Relaxed crystal structures

ZrPdB (Cmmm), relaxed in r2SCAN:
{"group": "Cmmm", "cell": {"a": 3.176, "b": 16.841, "c": 3.395}, "sites": [["Zr", "4i", 0, 0.166, 0], ["Pd", "4j", 0, 0.4246, 0.5], ["B", "4j", 0, 0.2743, 0.5]]}

ZrPdB (Cmcm), relaxed in r2SCAN:
{"group": "Cmcm", "cell": {"a": 3.481, "b": 14.77, "c": 3.207}, "sites": [["Zr", "4c", 0, 0.4041, 0.25], ["Pd", "4c", 0, 0.1978, 0.25], ["B", "4c", 0, 0.0282, 0.25]]}

ZrPdB (Pnma), relaxed in r2SCAN:
{"group": "Pnma", "cell": {"a": 6.892, "b": 3.296, "c": 7.394}, "sites": [["Zr", "4c", 0.0401, 0.25, 0.6825], ["Pd", "4c", 0.1635, 0.25, 0.0445], ["B", "4c", 0.7216, 0.25, 0.1294]]}

ZrPdB (Cmcm), relaxed in r2SCAN:
{"group": "Cmcm", "cell": {"a": 3.569, "b": 185.792, "c": 3.212}, "sites": [["Zr", "4c", 0, 0.4926, 0.25], ["Zr", "4c", 0, 0.5221, 0.25], ["Zr", "4c", 0, 0.4632, 0.25], ["Zr", "4c", 0, 0.5515, 0.25], ["Zr", "4c", 0, 0.4337, 0.25], ["Zr", "4c", 0, 0.5811, 0.25], ["Zr", "4c", 0, 0.4041, 0.25], ["Zr", "4c", 0, 0.1197, 0.25], ["Zr", "4c", 0, 0.3566, 0.25], ["Zr", "4c", 0, 0.1671, 0.25], ["Zr", "4c", 0, 0.3092, 0.25], ["Zr", "4c", 0, 0.2145, 0.25], ["Zr", "4c", 0, 0.2618, 0.25], ["Pd", "4c", 0, 0.1039, 0.25], ["Pd", "4c", 0, 0.1357, 0.25], ["Pd", "4c", 0, 0.1511, 0.25], ["Pd", "4c", 0, 0.1831, 0.25], ["Pd", "4c", 0, 0.1985, 0.25], ["Pd", "4c", 0, 0.2305, 0.25], ["Pd", "4c", 0, 0.2459, 0.25], ["Pd", "4c", 0, 0.388, 0.25], ["Pd", "4c", 0, 0.3726, 0.25], ["Pd", "4c", 0, 0.3406, 0.25], ["Pd", "4c", 0, 0.3252, 0.25], ["Pd", "4c", 0, 0.2932, 0.25], ["Pd", "4c", 0, 0.2778, 0.25], ["B", "4c", 0, 0.0025, 0.25], ["B", "4c", 0, 0.0123, 0.25], ["B", "4c", 0, 0.9828, 0.25], ["B", "4c", 0, 0.973, 0.25], ["B", "4c", 0, 0.0319, 0.25], ["B", "4c", 0, 0.0417, 0.25], ["B", "4c", 0, 0.9533, 0.25], ["B", "4c", 0, 0.9435, 0.25], ["B", "4c", 0, 0.0614, 0.25], ["B", "4c", 0, 0.0712, 0.25], ["B", "4c", 0, 0.9239, 0.25], ["B", "4c", 0, 0.914, 0.25], ["B", "4c", 0, 0.0908, 0.25]]}

ZrPdB (P321), relaxed in r2SCAN:
{"group": "P321", "cell": {"a": 5.558, "c": 27.497}, "sites": [["Zr", "2c", 0, 0, 0.3676], ["Zr", "2d", "1/3", "2/3", 0.2937], ["Zr", "2d", "1/3", "2/3", 0.4567], ["Zr", "6g", 0.0003, 0.6668, 0.9356], ["Zr", "6g", 0.004, 0.6688, 0.1906], ["Pd", "6g", 0.0085, 0.5063, 0.6268], ["Pd", "6g", 0.1502, 0.3382, 0.7183], ["Pd", "6g", 0.1649, 0.3307, 0.5423], ["B", "1a", 0, 0, 0], ["B", "2c", 0, 0, 0.1287], ["B", "2d", "1/3", "2/3", 0.1283], ["B", "2d", "1/3", "2/3", 0.871], ["B", "2d", "1/3", "2/3", 1], ["B", "3e", 0.3334, 0, 0], ["B", "6g", 0.0004, 0.3336, 0.8713]]}

ZrPdB (P-3m1), relaxed in r2SCAN:
{"group": "P-3m1", "cell": {"a": 3.115, "c": 10.05}, "sites": [["Zr", "2c", 0, 0, 0.1738], ["Pd", "2d", "1/3", "2/3", 0.3898], ["B", "2d", "1/3", "2/3", -0.0009]]}

Zr3Pd4B3 (P321), relaxed in r2SCAN:
{"group": "P321", "cell": {"a": 5.541, "c": 10.503}, "sites": [["Zr", "6g", 0.005, 0.6666, 0.1643], ["Pd", "2d", "1/3", "2/3", 0.3793], ["Pd", "6g", 0.817, 0.6654, 0.3881], ["B", "1a", 0, 0, 0], ["B", "2d", "1/3", "2/3", -0.0019], ["B", "3e", 0.3329, 0, 0]]}

ZrPdB (C2), relaxed in r2SCAN:
{"group": "C2", "cell": {"a": 9.643, "b": 5.621, "c": 27.162, "beta": 88.52}, "sites": [["B", "2a", 0, 0.3333, 0], ["B", "2a", 0, 0.6675, 0], ["B", "4c", 0.3334, 0.3332, 0], ["B", "4c", 0.3333, 0.6675, 0], ["B", "4c", -0.0093, 0.3334, 0.13], ["B", "4c", -0.0094, 0.667, 0.1297], ["B", "4c", 0.3236, 0.3338, 0.1301], ["B", "4c", 0.3239, 0.6671, 0.1299], ["B", "4c", 0.6573, 0.3328, 0.1294], ["B", "4c", 0.657, 0.6685, 0.1298], ["Zr", "4c", -0.0048, 0.0005, 0.065], ["Zr", "4c", 0.3287, 0.0005, 0.065], ["Zr", "4c", 0.662, 0.0002, 0.0649], ["Zr", "4c", -0.0112, -0.0031, 0.1923], ["Zr", "4c", 0.3173, -0.0009, 0.1918], ["Zr", "4c", 0.6512, 0.0062, 0.1935], ["Pd", "4c", 0.6614, 0.3686, 0.2781], ["Pd", "4c", 0.6641, 0.8497, 0.2842], ["Pd", "4c", 0.92, 0.6265, 0.2769], ["Pd", "4c", 0.898, 0.138, 0.2792], ["Zr", "4c", -0.0086, 0.3678, 0.367], ["Zr", "4c", -0.0192, 0.8714, 0.3586], ["Pd", "4c", 0.2343, 0.6219, 0.3721], ["Pd", "4c", 0.2384, 0.1091, 0.3726], ["Zr", "4c", 0.675, 0.3687, 0.4601], ["Pd", "4c", 0.6681, 0.8682, 0.4566], ["Pd", "4c", 0.924, 0.619, 0.4556], ["Pd", "4c", 0.9238, 0.1179, 0.4555]]}

ZrPdB (Pmmm), relaxed in r2SCAN:
{"group": "Pmmm", "cell": {"a": 3.552, "b": 3.217, "c": 28.703}, "sites": [["Zr", "1f", 0.5, 0.5, 0], ["Zr", "2s", 0.5, 0, 0.0959], ["Zr", "2t", 0.5, 0.5, 0.1919], ["Zr", "2q", 0, 0, 0.346], ["Zr", "1h", 0.5, 0.5, 0.5], ["Pd", "2q", 0, 0, 0.2434], ["Pd", "2t", 0.5, 0.5, 0.2964], ["Pd", "2t", 0.5, 0.5, 0.3963], ["Pd", "2q", 0, 0, 0.4501], ["B", "2q", 0, 0, 0.0317], ["B", "2r", 0, 0.5, 0.0637], ["B", "2r", 0, 0.5, 0.1276], ["B", "2q", 0, 0, 0.1587]]}
